Relaxed crystal structures

KNaHfO3 (C2/c), relaxed in r2SCAN:
{"group": "C2/c", "cell": {"a": 5.889, "b": 11.422, "c": 5.731, "beta": 96.77}, "sites": [["K", "4e", 0, 0.2354, 0.25], ["Na", "4e", 0, 0.9238, 0.25], ["Hf", "4e", 0, 0.5574, 0.25], ["O", "4e", 0, 0.7248, 0.25], ["O", "8f", 0.2226, 0.4778, 0.5002]]}

NaBeAlO3 (Cc), relaxed in r2SCAN:
{"group": "Cc", "cell": {"a": 9.311, "b": 5.353, "c": 4.78, "beta": 89.96}, "sites": [["Al", "4a", 0, 0.168, 0.5], ["Be", "4a", 0.156, 0.3518, 0.0021], ["Na", "4a", 0.8187, 0.3236, 0.975], ["O", "4a", 0.1142, 0.3855, 0.3382], ["O", "4a", 0.8199, 0.2399, 0.4612], ["O", "4a", 0.0425, 0.1336, 0.8617]]}

NaMgAlO3 (C2/m), relaxed in r2SCAN:
{"group": "C2/m", "cell": {"a": 13.146, "b": 2.888, "c": 6.13, "beta": 105.77}, "sites": [["Mg", "2a", 0, 0, 0], ["Mg", "2c", 0, 0, 0.5], ["Al", "4i", 0.6665, 0, 0.336], ["Na", "4i", 0.6683, 0, 0.8437], ["O", "4i", 0.5124, 0, 0.2652], ["O", "4i", 0.1591, 0, 0.1296], ["O", "4i", 0.1757, 0, 0.5546]]}

NaLiGeO3 (C2/m), relaxed in r2SCAN:
{"group": "C2/m", "cell": {"a": 5.06, "b": 8.705, "c": 5.351, "beta": 106.53}, "sites": [["Ge", "4g", 0, 0.1669, 0], ["Li", "2b", 0, 0.5, 0], ["Li", "2c", 0, 0, 0.5], ["Na", "4h", 0, 0.6562, 0.5], ["O", "4i", 0.1891, 0, 0.2128], ["O", "8j", 0.2441, 0.322, 0.1999]]}
